Relaxed surfaces of AuSn5Se4 (I4/m)

Miller indices refer to the conventional cell with roughly a = 9.4 Å, c = 5.8 Å. A slab's termination, or an adsorbate's site, needn't be the most stable one. Unless it was free, the lattice is the bulk crystal's, which may come from another functional.

A (110) slab (2 Au, 8 Se and 10 Sn atoms), relaxed in r2SCAN+rVV10:
20
Lattice="5.8505 0 0 2.9253 6.5728 0 0 0 26.0722" pbc="T T F"
Sn 2.925 1.423 7.227
Se 5.851 1.726 7.238
Se 2.925 3.887 8.345
Sn 5.851 4 8.666
Au 2.925 0.046 9.64
Sn 5.851 0.168 9.555
Sn 2.925 2.511 10.982
Se 5.851 2.581 11.128
Sn 5.851 5.47 12.227
Se 2.925 5.267 12.42
Se 2.925 1.305 13.652
Sn 5.851 1.103 13.845
Se 5.851 3.992 14.945
Sn 2.925 4.062 15.09
Au 2.925 6.527 16.432
Sn 5.851 6.405 16.517
Sn 5.851 2.573 17.406
Se 2.925 2.685 17.727
Se 5.851 4.846 18.834
Sn 2.925 5.15 18.845

A (110) slab with CO added as an adsorbate (4 Au, 1 C, 1 O, 16 Se and 20 Sn atoms), relaxed in r2SCAN+rVV10 with the first 20 atoms held:
42
Lattice="2.9253 6.5728 0 -8.7758 6.5728 0 0 0 26.0722" pbc="T T F"
Se 0 1.726 5.988
Sn -5.851 7.996 5.977
Sn 0 7.996 5.977
Se -2.925 8.299 5.988
Se -2.925 3.887 7.095
Se -5.851 10.46 7.095
Sn 0 4 7.416
Sn -2.925 10.573 7.416
Sn 0 0.168 8.305
Sn -2.925 6.741 8.305
Au -5.851 6.618 8.39
Au 0 6.618 8.39
Sn -2.925 2.511 9.732
Sn -5.851 9.084 9.732
Se 0 2.581 9.878
Se -2.925 9.154 9.878
Sn -5.851 5.47 10.977
Sn 0 5.47 10.977
Se -2.925 5.267 11.17
Se -5.851 11.84 11.17
Se -5.853 7.867 12.406
Se -0.002 7.864 12.408
Sn 0.065 1.102 12.578
Sn -2.86 7.676 12.583
Se -0.014 4.006 13.689
Se -2.94 10.578 13.682
Sn -2.943 4.087 13.845
Sn -5.869 10.658 13.848
Sn -5.868 6.427 15.242
Au -2.941 6.546 15.173
Au 2.909 6.548 15.168
Sn -0.017 6.424 15.251
Sn -0.134 2.584 16.147
Sn -3.06 9.158 16.144
Se -2.865 2.705 16.5
Se -5.791 9.278 16.479
Se -5.805 4.838 17.583
Se 0.05 4.834 17.593
Sn -3.063 5.18 17.579
Sn -5.988 11.744 17.572
C -4.937 10.14 20.324
O -4.462 10.652 21.21
